Relaxed crystal structures

Rb2Ni3O7 (P-1), relaxed in r2SCAN+U+rVV10:
{"group": "P-1", "cell": {"a": 7.443, "b": 7.411, "c": 7.313, "alpha": 102.39, "beta": 62.65, "gamma": 119.9}, "sites": [["Rb", "2i", 0.8003, 1.0011, 0.4529], ["Rb", "2i", 0.6982, 0.4329, 0.4919], ["Ni", "2i", 0.2866, 0.8587, -0.0025], ["Ni", "2i", 0.1427, 0.4249, -0.003], ["Ni", "2i", 0.4252, 0.2831, -0.0002], ["O", "2i", 0.1949, 0.0503, 0.1534], ["O", "2i", 0.8744, 0.2086, 0.1548], ["O", "2i", 0.7172, 0.7335, 0.1578], ["O", "2i", 0.4583, 0.8998, 0.1502], ["O", "2i", 0.305, 0.4663, 0.1445], ["O", "2i", 0.033, 0.6243, 0.1461], ["O", "2i", 0.594, 0.3302, 0.1511]]}

Na2Ni3O7 (P-1), relaxed in r2SCAN+U+rVV10:
{"group": "P-1", "cell": {"a": 7.363, "b": 7.317, "c": 6.299, "alpha": 100.51, "beta": 59.84, "gamma": 119.76}, "sites": [["Na", "2i", 0.7977, 0.9692, 0.4473], ["Na", "2i", 0.6861, 0.379, 0.493], ["Ni", "2i", 0.2836, 0.8585, -0.0001], ["Ni", "2i", 0.1426, 0.4244, -0.0014], ["Ni", "2i", 0.4232, 0.2826, 0.0059], ["O", "2i", 0.1755, 0.0382, 0.1924], ["O", "2i", 0.859, 0.1946, 0.1873], ["O", "2i", 0.7018, 0.7256, 0.1857], ["O", "2i", 0.4435, 0.8901, 0.1801], ["O", "2i", 0.293, 0.4593, 0.1772], ["O", "2i", 0.0139, 0.6106, 0.177], ["O", "2i", 0.5821, 0.319, 0.1826]]}

Cd2Ni3O8 (C2/m), relaxed in r2SCAN+U+rVV10:
{"group": "C2/m", "cell": {"a": 10.599, "b": 5.681, "c": 4.84, "beta": 108.44}, "sites": [["Cd", "4i", 0.7217, 0, 0.6618], ["Ni", "2c", 0, 0, 0.5], ["Ni", "4g", 0, 0.2532, 0], ["O", "8j", 0.1011, 0.2235, 0.3865], ["O", "4i", 0.0969, 0, 0.9], ["O", "4i", 0.604, 0, 0.9587]]}

Cd2Ni3O8 (C2/m), relaxed in r2SCAN+rVV10:
{"group": "C2/m", "cell": {"a": 10.596, "b": 5.682, "c": 4.84, "beta": 108.47}, "sites": [["Cd", "4i", 0.7216, 0, 0.6616], ["Ni", "2c", 0, 0, 0.5], ["Ni", "4g", 0, 0.2533, 0], ["O", "8j", 0.1009, 0.2233, 0.3864], ["O", "4i", 0.0966, 0, 0.9002], ["O", "4i", 0.6038, 0, 0.9588]]}

CdNiO3 (R-3), relaxed in r2SCAN+U+rVV10:
{"group": "R-3", "cell": {"a": 5.033, "c": 14.703}, "sites": [["Cd", "6c", 0, 0, 0.3663], ["Ni", "6c", 0, 0, 0.1626], ["O", "18f", 0.3225, 0.0485, 0.2374]]}

Hg2Ni3O8 (C2/m), relaxed in r2SCAN+U+rVV10:
{"group": "C2/m", "cell": {"a": 10.822, "b": 5.677, "c": 4.861, "beta": 106.83}, "sites": [["Hg", "4i", 0.7243, 0, 0.667], ["Ni", "2c", 0, 0, 0.5], ["Ni", "4g", 0, 0.2523, 0], ["O", "8j", 0.0977, 0.2241, 0.3801], ["O", "4i", 0.0936, 0, 0.893], ["O", "4i", 0.6007, 0, 0.9526]]}

Zn2Ni3O8 (P63mc), relaxed in r2SCAN+U+rVV10:
{"group": "P6_3mc", "cell": {"a": 5.647, "c": 9.021}, "sites": [["Zn", "2b", "1/3", "2/3", 0.933], ["Zn", "2b", "1/3", "2/3", 0.5498], ["Ni", "6c", 0.1646, 0.8354, 0.2606], ["O", "2a", 0, 0, 0.3639], ["O", "2b", "1/3", "2/3", 0.1547], ["O", "6c", 0.4813, 0.5187, 0.3783], ["O", "6c", 0.1552, 0.8448, 0.654]]}
